Relaxed surfaces of MgCr4Pd5Pt2 (P4/mmm)

Miller indices refer to the conventional cell with roughly a = 3.9 Å, c = 11.7 Å. A slab's termination, or an adsorbate's site, needn't be the most stable one. Unless it was free, the lattice is the bulk crystal's, which may come from another functional.

A (001) slab (8 Cr, 2 Mg, 10 Pd and 4 Pt atoms, net moment 0.1 μB), relaxed in RPBE with the first 16 atoms held:
24
Lattice="3.949 0 0 0 3.949 0 0 0 35.6789" pbc="T T F"
Pt 1.975 0 10.931
Pt 0 1.975 10.931
Cr 1.975 1.975 12.831
Cr 0 0 12.851
Pd 1.975 0 14.703
Pd 0 1.975 14.703
Mg 0 0 16.794
Pd 1.975 1.975 16.794
Pd 1.975 0 18.885
Pd 0 1.975 18.885
Cr 0 0 20.737
Cr 1.975 1.975 20.757
Pt 1.975 0 22.656
Pt 0 1.975 22.656
Cr 0 0 24.576
Cr 1.975 1.975 24.556
Pd 1.975 0 7.206
Pd 0 1.975 7.206
Cr 0 0 9.021
Cr 1.975 1.975 9.018
Pd 1.975 0 26.441
Pd 0 1.975 26.441
Mg 0 0 28.532
Pd 1.975 1.975 28.485

A (001) slab with O added as an adsorbate (16 Cr, 4 Mg, 1 O, 20 Pd and 8 Pt atoms, net moment 0.2 μB), relaxed in RPBE with the first 40 atoms held:
49
Lattice="3.949 3.949 0 -3.949 3.949 0 0 0 35.6789" pbc="T T F"
Pd 0 1.975 5.956
Pd -1.975 3.949 5.956
Pd 1.975 3.949 5.956
Pd 0 5.924 5.956
Cr 0 0 7.771
Cr -1.975 1.975 7.768
Cr 1.975 1.975 7.768
Cr 0 3.949 7.771
Pt 0 1.975 9.681
Pt -1.975 3.949 9.681
Pt 1.975 3.949 9.681
Pt 0 5.924 9.681
Cr 0 0 11.601
Cr -1.975 1.975 11.581
Cr 1.975 1.975 11.581
Cr 0 3.949 11.601
Pd 0 1.975 13.453
Pd -1.975 3.949 13.453
Pd 1.975 3.949 13.453
Pd 0 5.924 13.453
Mg 0 0 15.544
Pd -1.975 1.975 15.544
Pd 1.975 1.975 15.544
Mg 0 3.949 15.544
Pd 0 1.975 17.635
Pd -1.975 3.949 17.635
Pd 1.975 3.949 17.635
Pd 0 5.924 17.635
Cr 0 0 19.487
Cr -1.975 1.975 19.507
Cr 1.975 1.975 19.507
Cr 0 3.949 19.487
Pt 0 1.975 21.406
Pt -1.975 3.949 21.406
Pt 1.975 3.949 21.406
Pt 0 5.924 21.406
Cr 0 0 23.326
Cr -1.975 1.975 23.306
Cr 1.975 1.975 23.306
Cr 0 3.949 23.326
Pd 0 1.975 25.166
Pd -1.975 3.949 25.179
Pd 1.975 3.949 25.179
Pd 0 5.924 25.21
Pd -1.783 5.924 27.276
Pd 1.783 5.924 27.276
Mg 0 0.091 27.418
Mg 0 3.858 27.418
O 0 1.975 28.04

A (001) slab with CO added as an adsorbate (1 C, 16 Cr, 4 Mg, 1 O, 20 Pd and 8 Pt atoms, net moment 0.6 μB), relaxed in RPBE with the first 40 atoms held:
50
Lattice="3.949 3.949 0 -3.949 3.949 0 0 0 35.6789" pbc="T T F"
Pd 0 1.975 5.956
Pd -1.975 3.949 5.956
Pd 1.975 3.949 5.956
Pd 0 5.924 5.956
Cr 0 0 7.771
Cr -1.975 1.975 7.768
Cr 1.975 1.975 7.768
Cr 0 3.949 7.771
Pt 0 1.975 9.681
Pt -1.975 3.949 9.681
Pt 1.975 3.949 9.681
Pt 0 5.924 9.681
Cr 0 0 11.601
Cr -1.975 1.975 11.581
Cr 1.975 1.975 11.581
Cr 0 3.949 11.601
Pd 0 1.975 13.453
Pd -1.975 3.949 13.453
Pd 1.975 3.949 13.453
Pd 0 5.924 13.453
Mg 0 0 15.544
Pd -1.975 1.975 15.544
Pd 1.975 1.975 15.544
Mg 0 3.949 15.544
Pd 0 1.975 17.635
Pd -1.975 3.949 17.635
Pd 1.975 3.949 17.635
Pd 0 5.924 17.635
Cr 0 0 19.487
Cr -1.975 1.975 19.507
Cr 1.975 1.975 19.507
Cr 0 3.949 19.487
Pt 0 1.975 21.406
Pt -1.975 3.949 21.406
Pt 1.975 3.949 21.406
Pt 0 5.924 21.406
Cr 0 0 23.326
Cr -1.975 1.975 23.306
Cr 1.975 1.975 23.306
Cr 0 3.949 23.326
Pd -0.011 1.975 25.194
Pd -1.974 3.938 25.194
Pd 1.975 3.96 25.194
Pd 0.011 5.924 25.194
Mg 0 0 27.245
Pd 1.974 1.975 27.193
Mg 0 3.949 27.245
Pd -1.973 1.975 27.388
C -1.974 1.975 29.299
O -1.975 1.975 30.459
